Relaxed structures from a DFT study of Ga on As's site at the Ga core of the 30° Shockley partial in GaAs (F-43m)

They can include metastable forms and reference structures, such as a clean host or a free molecule. Learned potentials proposed many of the starting structures, and made any amorphous part.

The defect in the perfect supercell (As287Ga289), relaxed in r2SCAN:
576
Lattice="20.8284 -19.6372 0 20.8284 19.6372 0 0 0 16.0337" pbc="T T T"
As 20.836 -17.177 0.004
Ga 23.147 -16.362 0.003
As 16.2 -13.907 0.006
As 23.143 -13.908 0.002
Ga 18.514 -13.089 0.004
Ga 25.455 -13.091 0.001
As 11.571 -10.641 0.003
As 18.511 -10.635 0.003
As 25.45 -10.638 0.001
Ga 13.885 -9.82 0.003
Ga 20.825 -9.817 0.002
Ga 27.762 -9.819 0.001
As 13.884 -7.365 0.002
As 20.823 -7.362 0.002
As 27.757 -7.366 0.004
Ga 9.258 -6.548 0.002
Ga 16.198 -6.545 0.002
Ga 23.137 -6.545 0.002
Ga 30.063 -6.53 0.008
As 9.26 -4.092 0.001
As 16.199 -4.09 0.001
As 23.139 -4.091 0.003
As 30.078 -4.082 0.043
Ga 4.635 -3.273 0.001
Ga 11.573 -3.272 0.001
Ga 18.512 -3.271 0.001
Ga 25.456 -3.277 0.006
Ga 32.425 -3.318 0.018
As 4.634 -0.818 0.002
As 11.574 -0.817 0
As 18.515 -0.815 0
As 25.46 -0.821 0.007
As 32.404 -0.836 0.05
As 39.36 -0.807 0.007
Ga 0.012 0.006 0.006
Ga 6.947 0.001 0.001
Ga 13.887 0.003 -0.001
Ga 20.83 0.002 0.002
Ga 27.778 -0.008 0.013
Ga 34.715 -0.006 0.005
As 27.776 2.447 0.009
As 6.946 2.456 0.001
As 20.83 2.457 0
As 34.719 2.453 0.012
Ga 9.259 3.276 0
Ga 23.145 3.273 0.003
Ga 30.093 3.258 0.009
Ga 37.032 3.275 0.007
As 23.144 5.727 0.001
As 30.089 5.716 0.005
Ga 25.459 6.543 0.004
Ga 32.401 6.54 0.006
As 25.458 8.998 0.001
Ga 27.773 9.815 0.003
As 27.773 12.27 0.001
Ga 23.143 13.093 -0.001
As 23.15 15.548 0
Ga 18.525 16.376 0.007
Ga 19.674 -16.363 2.007
As 19.671 -13.908 2.007
As 26.615 -13.908 2.004
Ga 15.043 -13.09 2.01
Ga 21.984 -13.091 2.006
As 15.041 -10.635 2.008
As 21.98 -10.637 2.006
As 28.925 -10.635 2.002
Ga 10.415 -9.822 2.008
Ga 17.355 -9.817 2.007
Ga 24.294 -9.819 2.005
Ga 31.236 -9.808 2
As 10.415 -7.367 2.006
As 17.354 -7.362 2.006
As 24.29 -7.365 2.007
As 31.24 -7.356 1.999
Ga 12.728 -6.546 2.006
Ga 19.667 -6.544 2.006
Ga 26.602 -6.546 2.007
Ga 33.551 -6.518 1.986
As 5.792 -4.093 2.005
As 12.73 -4.091 2.005
As 19.668 -4.089 2.006
As 26.593 -4.092 2.021
Ga 8.104 -3.274 2.005
Ga 15.043 -3.271 2.005
Ga 21.983 -3.272 2.007
Ga 28.905 -3.278 2.024
Ga 35.873 -3.273 1.999
As 1.168 -0.816 2.009
As 8.104 -0.818 2.005
As 15.044 -0.815 2.003
As 21.986 -0.817 2.007
As 28.932 -0.821 2.022
As 35.876 -0.816 2.012
Ga 3.479 0.001 2.007
Ga 10.417 0.001 2.004
Ga 17.358 0.004 2.003
Ga 24.302 -0.002 2.01
Ga 31.247 0.008 2.03
Ga 38.189 0.001 2.007
As 3.476 2.456 2.006
As 10.416 2.457 2.003
As 17.358 2.46 2
As 24.302 2.453 2.009
As 31.244 2.461 2.025
As 38.189 2.456 2.01
Ga 5.789 3.274 2.005
Ga 12.73 3.278 2.001
Ga 19.673 3.277 2.003
Ga 26.618 3.269 2.011
Ga 33.56 3.273 2.014
As 12.727 5.735 1.999
As 19.672 5.732 1.999
As 26.616 5.724 2.009
As 33.558 5.728 2.012
Ga 8.099 6.549 2.003
Ga 21.987 6.548 2.004
Ga 28.931 6.538 2.01
Ga 15.035 6.569 1.984
As 15.029 9.036 1.971
As 21.986 9.002 2
As 28.93 8.994 2.007
Ga 17.349 9.837 1.989
Ga 24.301 9.818 2.005
As 17.341 12.291 1.98
As 24.302 12.272 2.003
Ga 19.664 13.1 1.994
Ga 26.616 13.088 2.006
As 19.686 15.552 2.007
Ga 21.998 16.367 2.007
As 33.551 -4.071 2.061
As 20.831 -17.182 4.011
Ga 23.145 -16.364 4.01
As 16.2 -13.91 4.013
As 23.142 -13.909 4.01
Ga 18.513 -13.091 4.011
Ga 25.456 -13.091 4.008
As 11.571 -10.638 4.013
As 18.511 -10.636 4.011
As 25.454 -10.636 4.008
Ga 13.884 -9.818 4.012
Ga 20.824 -9.818 4.01
Ga 27.767 -9.816 4.006
As 13.884 -7.363 4.011
As 20.821 -7.363 4.011
As 27.767 -7.363 4.007
Ga 9.258 -6.549 4.011
Ga 16.197 -6.544 4.01
Ga 23.135 -6.545 4.011
Ga 30.082 -6.543 4.005
As 9.262 -4.093 4.009
As 16.198 -4.089 4.009
As 23.13 -4.091 4.016
As 30.082 -4.089 4.021
As 37.036 -4.086 4.005
Ga 4.638 -3.274 4.01
Ga 11.574 -3.273 4.009
Ga 18.512 -3.269 4.01
Ga 25.442 -3.273 4.02
Ga 32.397 -3.268 4.043
As 4.636 -0.819 4.011
As 11.574 -0.817 4.008
As 18.515 -0.814 4.008
As 25.456 -0.819 4.018
As 32.402 -0.815 4.035
As 39.348 -0.817 4.012
Ga 0.005 0 4.011
Ga 6.948 0 4.01
Ga 13.887 0.003 4.007
Ga 20.83 0.003 4.011
Ga 27.772 -0.002 4.02
Ga 34.719 -0.002 4.016
As 6.946 2.455 4.009
As 13.887 2.459 4.005
As 20.83 2.458 4.009
As 27.773 2.452 4.02
As 34.717 2.453 4.017
Ga 9.259 3.275 4.008
Ga 16.198 3.283 3.999
Ga 23.146 3.273 4.012
Ga 30.085 3.275 4.027
Ga 37.031 3.272 4.014
As 9.257 5.729 4.006
As 16.196 5.742 3.991
As 23.144 5.727 4.009
As 30.086 5.728 4.02
Ga 25.46 6.542 4.013
Ga 32.401 6.544 4.016
Ga 11.569 6.551 4.004
Ga 18.512 6.554 4
As 11.569 9.004 4
As 18.509 9.009 3.994
As 25.458 8.997 4.01
Ga 13.883 9.825 3.992
Ga 20.826 9.823 4.002
Ga 27.773 9.811 4.013
As 13.886 12.276 3.982
As 20.825 12.276 3.998
As 27.774 12.268 4.01
Ga 16.2 13.098 3.997
Ga 23.142 13.092 4.005
As 23.153 15.546 4.009
Ga 18.522 16.366 4.007
Ga 19.673 -16.365 6.016
As 19.671 -13.91 6.015
As 26.614 -13.91 6.012
Ga 15.043 -13.093 6.017
Ga 21.984 -13.091 6.014
As 15.04 -10.638 6.016
As 21.982 -10.637 6.013
As 28.926 -10.637 6.009
Ga 10.414 -9.822 6.018
Ga 17.353 -9.818 6.015
Ga 24.295 -9.819 6.012
As 10.414 -7.367 6.016
As 17.351 -7.363 6.014
As 24.294 -7.364 6.013
As 31.241 -7.365 6.005
Ga 12.727 -6.546 6.015
Ga 19.664 -6.544 6.014
Ga 26.609 -6.547 6.011
Ga 33.557 -6.55 5.989
As 5.795 -4.094 6.012
As 12.729 -4.091 6.014
As 19.664 -4.089 6.016
As 26.607 -4.093 6.02
As 33.568 -4.098 6.02
Ga 8.107 -3.275 6.013
Ga 15.042 -3.271 6.013
Ga 21.977 -3.27 6.018
Ga 28.922 -3.278 6.02
Ga 35.882 -3.273 6.011
As 1.163 -0.818 6.015
As 8.105 -0.82 6.013
As 15.043 -0.815 6.012
As 21.986 -0.816 6.018
As 28.931 -0.823 6.027
As 35.877 -0.819 6.02
Ga 3.476 0 6.014
Ga 10.417 0 6.012
Ga 17.357 0.006 6.011
Ga 24.302 0 6.022
Ga 31.245 0 6.035
Ga 38.192 -0.002 6.018
As 3.474 2.454 6.014
As 10.416 2.455 6.011
As 17.356 2.463 6.006
As 24.301 2.455 6.02
As 31.246 2.452 6.03
As 38.188 2.453 6.018
Ga 5.787 3.273 6.013
Ga 12.729 3.275 6.01
Ga 19.671 3.278 6.011
Ga 26.617 3.269 6.024
Ga 33.562 3.269 6.022
As 12.729 5.729 6.006
As 19.669 5.733 6.007
As 26.616 5.724 6.021
As 33.558 5.724 6.02
Ga 8.099 6.546 6.01
Ga 15.043 6.547 6.001
Ga 21.986 6.548 6.011
Ga 28.931 6.537 6.027
As 15.045 8.998 5.993
As 21.984 9.002 6.008
As 28.93 8.994 6.021
Ga 10.412 9.819 6.005
Ga 17.358 9.822 6.002
Ga 24.3 9.817 6.013
As 17.36 12.275 6
As 24.3 12.271 6.01
Ga 19.675 13.093 6.006
Ga 26.616 13.088 6.013
As 19.682 15.547 6.009
Ga 21.995 16.365 6.011
As 20.831 -17.183 8.02
Ga 23.144 -16.365 8.018
As 16.199 -13.912 8.021
As 23.142 -13.91 8.018
Ga 18.513 -13.093 8.019
Ga 25.455 -13.092 8.016
As 11.57 -10.642 8.022
As 18.51 -10.637 8.018
As 25.452 -10.638 8.015
Ga 13.884 -9.821 8.02
Ga 20.823 -9.819 8.017
Ga 27.766 -9.82 8.013
As 13.883 -7.365 8.019
As 20.82 -7.364 8.017
As 27.765 -7.366 8.014
Ga 30.083 -6.554 8.011
Ga 9.257 -6.548 8.019
Ga 16.196 -6.545 8.019
Ga 23.133 -6.546 8.015
As 9.26 -4.093 8.019
As 16.197 -4.089 8.019
As 23.135 -4.091 8.02
As 30.084 -4.099 8.023
As 37.043 -4.092 8.01
Ga 4.639 -3.274 8.015
Ga 11.573 -3.273 8.018
Ga 18.509 -3.269 8.02
Ga 25.45 -3.275 8.021
Ga 32.397 -3.282 7.999
As 4.635 -0.819 8.017
As 11.574 -0.818 8.017
As 18.513 -0.812 8.017
As 25.461 -0.821 8.028
As 32.411 -0.831 8.039
As 39.349 -0.819 8.021
Ga 0.005 -0.001 8.019
Ga 6.947 -0.001 8.017
Ga 13.887 0.002 8.017
Ga 20.828 0.004 8.02
Ga 27.78 -0.008 8.033
Ga 34.726 -0.008 8.029
As 27.776 2.447 8.031
As 34.718 2.448 8.026
As 6.946 2.454 8.016
As 13.887 2.457 8.014
As 20.827 2.459 8.017
Ga 30.094 3.25 8.041
Ga 9.258 3.272 8.015
Ga 16.2 3.275 8.013
Ga 23.143 3.274 8.022
Ga 37.031 3.27 8.023
As 9.257 5.726 8.013
As 16.201 5.73 8.008
As 23.142 5.729 8.018
As 30.09 5.711 8.033
Ga 11.57 6.545 8.01
Ga 25.457 6.544 8.023
Ga 32.401 6.539 8.025
Ga 18.514 6.55 8.013
As 11.57 8.998 8.008
As 18.514 9.005 8.01
As 25.456 8.999 8.019
Ga 13.887 9.809 7.996
Ga 20.829 9.821 8.013
Ga 27.771 9.815 8.022
As 13.895 12.257 7.98
As 20.83 12.274 8.012
As 27.772 12.27 8.019
Ga 16.206 13.092 8.006
Ga 23.145 13.091 8.015
As 23.156 15.545 8.012
Ga 18.528 16.363 8.014
Ga 19.674 -16.365 10.025
As 19.67 -13.91 10.023
As 26.613 -13.911 10.02
Ga 15.042 -13.096 10.026
Ga 21.983 -13.092 10.022
As 15.04 -10.64 10.024
As 21.979 -10.638 10.021
As 28.923 -10.641 10.016
Ga 17.354 -9.819 10.023
Ga 24.292 -9.821 10.019
As 10.414 -7.367 10.024
As 17.353 -7.364 10.022
As 24.285 -7.367 10.018
As 31.239 -7.369 10.014
Ga 26.596 -6.553 10.014
Ga 33.565 -6.575 9.977
Ga 12.727 -6.547 10.024
Ga 19.666 -6.544 10.022
As 5.791 -4.092 10.022
As 12.729 -4.091 10.023
As 19.668 -4.089 10.023
As 26.603 -4.099 10.026
As 33.591 -4.123 9.967
Ga 8.103 -3.274 10.022
Ga 15.041 -3.271 10.023
Ga 21.983 -3.272 10.025
Ga 28.92 -3.289 10.023
Ga 35.904 -3.281 10.026
As 1.167 -0.817 10.021
As 8.103 -0.819 10.021
As 15.043 -0.816 10.022
As 21.986 -0.816 10.024
As 28.94 -0.836 10.043
As 35.881 -0.825 10.032
Ga 3.478 0 10.021
Ga 10.416 0 10.021
Ga 17.357 0.004 10.023
Ga 24.302 -0.001 10.03
Ga 38.194 -0.003 10.029
As 3.475 2.455 10.021
As 10.416 2.454 10.019
As 17.356 2.46 10.02
As 24.301 2.454 10.027
As 38.189 2.453 10.026
Ga 5.788 3.272 10.02
Ga 12.729 3.273 10.018
Ga 19.671 3.277 10.022
Ga 26.617 3.268 10.033
Ga 33.563 3.261 10.034
As 12.728 5.728 10.015
As 19.67 5.732 10.019
As 26.615 5.723 10.027
As 33.557 5.719 10.029
Ga 8.098 6.543 10.017
Ga 15.043 6.544 10.013
Ga 21.986 6.548 10.022
Ga 28.931 6.537 10.032
As 15.045 8.999 10.003
As 21.985 9.003 10.02
As 28.929 8.993 10.026
Ga 10.407 9.815 10.009
Ga 17.358 9.827 10.014
Ga 24.3 9.819 10.023
Ga 31.242 9.814 10.026
As 17.354 12.28 10.018
As 24.301 12.273 10.021
Ga 19.673 13.096 10.017
Ga 26.615 13.09 10.023
As 19.696 15.549 10.011
Ga 22.004 16.366 10.015
Ga 31.268 -0.057 10.066
As 31.258 2.415 10.052
As 20.835 -17.179 12.028
Ga 23.146 -16.364 12.026
As 16.198 -13.913 12.029
As 23.141 -13.91 12.026
Ga 18.513 -13.092 12.028
Ga 25.453 -13.095 12.023
As 11.571 -10.642 12.03
As 18.51 -10.637 12.027
As 25.445 -10.642 12.023
Ga 13.884 -9.821 12.028
Ga 20.824 -9.818 12.026
Ga 27.757 -9.828 12.018
As 13.884 -7.366 12.027
As 20.822 -7.363 12.026
As 27.739 -7.378 12.017
Ga 30.045 -6.569 12.01
Ga 9.257 -6.548 12.028
Ga 16.197 -6.545 12.027
Ga 23.136 -6.546 12.026
As 9.26 -4.092 12.027
As 16.198 -4.09 12.027
As 23.14 -4.091 12.029
As 30.073 -4.118 12.035
As 37.066 -4.066 12.031
Ga 32.422 -3.434 11.965
Ga 4.634 -3.273 12.027
Ga 11.572 -3.273 12.027
Ga 18.512 -3.271 12.027
Ga 25.456 -3.277 12.035
As 4.633 -0.819 12.027
As 11.573 -0.817 12.026
As 18.514 -0.815 12.026
As 25.46 -0.822 12.033
As 39.358 -0.811 12.03
Ga 0.01 0.004 12.025
Ga 6.946 -0.001 12.026
Ga 13.887 0.002 12.026
Ga 20.829 0.002 12.028
Ga 27.779 -0.011 12.044
As 27.776 2.445 12.036
As 34.716 2.44 12.036
As 6.944 2.454 12.025
As 13.886 2.459 12.024
As 20.829 2.457 12.026
Ga 9.258 3.272 12.023
Ga 16.199 3.279 12.025
Ga 23.144 3.273 12.03
Ga 30.094 3.254 12.043
Ga 37.031 3.267 12.032
As 9.254 5.726 12.022
As 16.198 5.737 12.022
As 23.143 5.728 12.027
As 30.09 5.713 12.034
Ga 11.568 6.544 12.018
Ga 25.458 6.544 12.03
Ga 32.401 6.538 12.032
Ga 18.514 6.553 12.022
As 11.565 9.001 12.015
As 18.513 9.007 12.02
As 25.457 8.998 12.027
Ga 13.881 9.812 12.004
Ga 20.828 9.824 12.023
Ga 27.772 9.815 12.029
As 13.883 12.274 11.993
As 20.828 12.278 12.023
As 27.772 12.27 12.027
Ga 16.197 13.121 12.02
Ga 23.143 13.094 12.025
As 23.149 15.548 12.026
Ga 18.54 16.369 12.01
As 32.444 -0.925 12.093
Ga 34.736 -0.022 12.053
Ga 33.425 -6.526 13.899
Ga 19.688 -16.346 14.033
As 19.678 -13.896 14.032
As 26.606 -13.917 14.029
Ga 15.043 -13.095 14.034
Ga 21.99 -13.084 14.031
As 28.903 -10.654 14.026
As 15.041 -10.639 14.033
As 21.984 -10.631 14.03
Ga 10.415 -9.822 14.033
Ga 17.354 -9.819 14.031
Ga 24.296 -9.816 14.029
As 10.415 -7.367 14.031
As 17.353 -7.364 14.031
As 24.292 -7.363 14.03
As 31.17 -7.401 14.021
Ga 12.728 -6.547 14.031
Ga 19.667 -6.545 14.031
Ga 26.605 -6.547 14.031
As 5.791 -4.092 14.031
As 12.729 -4.091 14.031
As 19.668 -4.09 14.031
As 26.618 -4.094 14.036
Ga 8.104 -3.273 14.031
Ga 15.042 -3.271 14.031
Ga 21.983 -3.272 14.033
Ga 35.847 -3.221 14.002
As 1.163 -0.816 14.032
As 8.104 -0.818 14.03
As 15.044 -0.816 14.03
As 21.987 -0.818 14.033
As 28.938 -0.831 14.045
As 35.933 -0.774 14.048
Ga 3.476 -0.001 14.031
Ga 10.417 0.001 14.03
Ga 17.357 0.004 14.03
Ga 24.303 -0.002 14.037
Ga 38.222 0.038 14.038
As 31.254 2.425 14.041
As 3.472 2.453 14.031
As 10.416 2.457 14.028
As 17.358 2.46 14.028
As 24.302 2.453 14.034
As 38.208 2.484 14.036
Ga 5.785 3.268 14.03
Ga 12.729 3.277 14.027
Ga 19.673 3.277 14.03
Ga 26.618 3.267 14.038
Ga 33.562 3.262 14.04
As 12.727 5.734 14.025
As 19.671 5.732 14.027
As 26.616 5.723 14.034
As 33.558 5.72 14.036
Ga 8.089 6.533 14.027
Ga 21.987 6.548 14.03
Ga 28.931 6.537 14.036
Ga 15.038 6.559 14.025
As 15.037 9.021 14.017
As 21.985 9.003 14.028
As 28.93 8.994 14.033
Ga 10.386 9.786 14.019
Ga 17.356 9.835 14.021
Ga 24.3 9.819 14.031
As 17.352 12.287 14.021
As 24.301 12.273 14.029
Ga 19.668 13.102 14.025
Ga 26.615 13.09 14.031
As 19.677 15.555 14.03
Ga 21.99 16.366 14.031
Ga 33.613 -4.037 14.118
Ga 28.941 -3.287 14.059
Ga 31.265 -0.042 14.069
As 37.043 -4.053 16.017
As 13.886 2.459 16.031
Ga 16.199 3.28 16.03
As 9.257 5.732 16.031
As 16.199 5.738 16.025
Ga 11.571 6.553 16.029
Ga 18.515 6.555 16.029
As 11.564 9.014 16.025
As 18.512 9.009 16.025
Ga 20.828 9.824 16.03
Ga 13.861 9.877 15.995
As 20.827 12.278 16.028
As 13.84 12.369 15.958
Ga 16.18 13.137 16.007
